Relaxed surfaces of Dy3Sn3Ga2 (P-62m)

Miller indices refer to the conventional cell with roughly a = 7.3 Å, c = 4.2 Å. A slab's termination, or an adsorbate's site, needn't be the most stable one. Unless it was free, the lattice is the bulk crystal's, which may come from another functional.

A (10-10) slab (12 Dy, 8 Ga and 12 Sn atoms), relaxed in r2SCAN:
32
Lattice="4.2457 0 0 0 14.5477 0 0 0 27.9386" pbc="T T F"
Sn 2.123 12.362 7.545
Dy 0 10.102 7.927
Sn 2.123 1.064 9.345
Sn 2.123 8.208 9.325
Ga 2.123 3.765 9.748
Ga 2.123 10.926 9.813
Dy 0 13.175 10
Dy 0 5.904 10.213
Dy 0 2.264 11.589
Dy 0 9.566 11.661
Ga 2.123 14.532 11.816
Ga 2.123 7.268 11.892
Sn 2.123 11.881 12.316
Sn 2.123 4.571 12.427
Sn 2.123 1.617 13.969
Dy 0 6.462 13.969
Sn 2.123 9.037 13.969
Dy 0 13.587 13.969
Sn 2.123 4.571 15.512
Sn 2.123 11.881 15.623
Ga 2.123 7.268 16.047
Ga 2.123 14.532 16.123
Dy 0 2.264 16.349
Dy 0 9.566 16.278
Dy 0 5.904 17.726
Dy 0 13.175 17.938
Ga 2.123 10.926 18.126
Ga 2.123 3.765 18.191
Sn 2.123 1.064 18.594
Sn 2.123 8.208 18.613
Dy 0 10.102 20.012
Sn 2.123 12.362 20.394

A (10-10) slab (6 Dy, 4 Ga and 6 Sn atoms), relaxed in r2SCAN with the first 6 atoms held:
16
Lattice="4.2457 0 0 0 7.2738 0 0 0 26.2568" pbc="T T F"
Sn 2.123 4.608 10.606
Sn 2.123 1.695 12.287
Dy 0 6.356 12.287
Sn 2.123 4.608 13.969
Ga 2.123 0 14.387
Dy 0 2.278 14.642
Sn 2.123 1.041 7.708
Ga 2.123 3.76 7.956
Dy 0 5.954 8.4
Dy 0 2.292 9.914
Ga 2.123 7.273 10.186
Dy 0 5.899 16.2
Ga 2.123 3.634 16.442
Sn 2.123 0.926 17.034
Dy 0 2.861 18.336
Sn 2.123 5.157 18.634

A (11-20) slab (9 Dy, 6 Ga and 9 Sn atoms), relaxed in r2SCAN with the first 8 atoms held:
24
Lattice="4.2457 0 0 0 12.5986 0 0 0 25.2797" pbc="T T F"
Ga 2.123 2.1 11.307
Ga 2.123 10.499 11.307
Dy 0 0 12.225
Dy 0 3.945 12.666
Dy 0 8.654 12.666
Sn 2.123 6.299 13.249
Sn 2.123 1.682 13.973
Sn 2.123 10.917 13.973
Ga 2.123 4.264 7.7
Ga 2.123 8.334 7.7
Dy 0 6.299 8.679
Dy 0 2.486 9.132
Dy 0 10.112 9.132
Sn 2.123 0 9.527
Sn 2.123 4.654 10.441
Sn 2.123 7.945 10.441
Ga 2.123 4.204 14.976
Ga 2.123 8.394 14.976
Dy 0 6.299 15.695
Dy 0 2.465 16.311
Dy 0 10.134 16.311
Sn 2.123 0 16.603
Sn 2.123 4.65 17.629
Sn 2.123 7.949 17.629

A (11-21) slab (12 Dy, 8 Ga and 12 Sn atoms), relaxed in r2SCAN with the first 16 atoms held:
32
Lattice="8.4223 0 0 -1.0007 8.3626 0 0 0 24.9134" pbc="T T F"
Sn 2.372 2.673 10.432
Dy 0.173 0.195 11.036
Sn 7.028 5.385 10.982
Sn 4.512 7.618 10.982
Dy 5.455 2.599 11.371
Dy 1.933 5.725 11.371
Ga 3.21 0.454 11.719
Ga 0.069 3.242 11.719
Sn 4.512 5.084 13.194
Sn 7.653 1.667 13.744
Sn 0.746 7.797 13.744
Dy 2.314 2.607 13.798
Dy 7.595 5.011 14.133
Dy 4.073 8.136 14.133
Ga 5.351 2.866 14.481
Ga 2.21 5.653 14.481
Sn 0.137 0.154 7.645
Sn 4.832 2.92 8.156
Sn 2.325 5.145 8.156
Dy 5.337 6.014 8.435
Dy 3.215 0.106 8.699
Dy -0.277 3.205 8.699
Ga 6.263 0.767 8.843
Ga 0.017 6.309 8.843
Sn 6.656 7.5 16.364
Dy 4.438 5.001 16.542
Sn 4.027 1.788 16.625
Sn 1.297 4.211 16.625
Dy 7.228 2.212 16.741
Dy 1.337 7.44 16.741
Ga 7.244 5.04 17.302
Ga 4.144 7.792 17.302

A (21-30) slab (15 Dy, 10 Ga and 15 Sn atoms), relaxed in r2SCAN with the first 16 atoms held:
40
Lattice="4.2457 0 0 0 19.2447 0 0 0 28.1962" pbc="T T F"
Ga 2.123 9.622 12.432
Dy 0 16.315 12.528
Sn 2.123 2.843 12.748
Ga 2.123 5.498 13.225
Dy 0 11.691 13.418
Sn 2.123 18.784 13.383
Sn 2.123 14.113 13.545
Dy 0 7.734 13.73
Ga 2.123 16.495 14.813
Dy 0 3.943 14.909
Sn 2.123 9.716 15.129
Ga 2.123 12.372 15.606
Sn 2.123 6.413 15.764
Dy 0 18.564 15.799
Sn 2.123 1.742 15.926
Dy 0 14.607 16.111
Ga 2.123 14.927 7.671
Ga 2.123 11.132 8.453
Sn 2.123 0.357 8.804
Dy 0 17.102 8.768
Dy 0 13.265 9.068
Ga 2.123 2.881 9.949
Dy 0 9.609 10.212
Sn 2.123 15.231 10.435
Ga 2.123 17.868 10.84
Dy 0 4.79 11.11
Sn 2.123 7.257 11.077
Sn 2.123 11.96 11.099
Dy 0 0.865 11.309
Ga 2.123 4.118 17.217
Dy 0 10.832 17.255
Sn 2.123 16.582 17.672
Ga 2.123 0.083 17.966
Sn 2.123 8.517 18.015
Dy 0 6.068 18.215
Sn 2.123 13.085 18.155
Dy 0 2.261 18.31
Dy 0 18.099 19.524
Sn 2.123 4.202 19.925
Sn 2.123 1.056 20.51
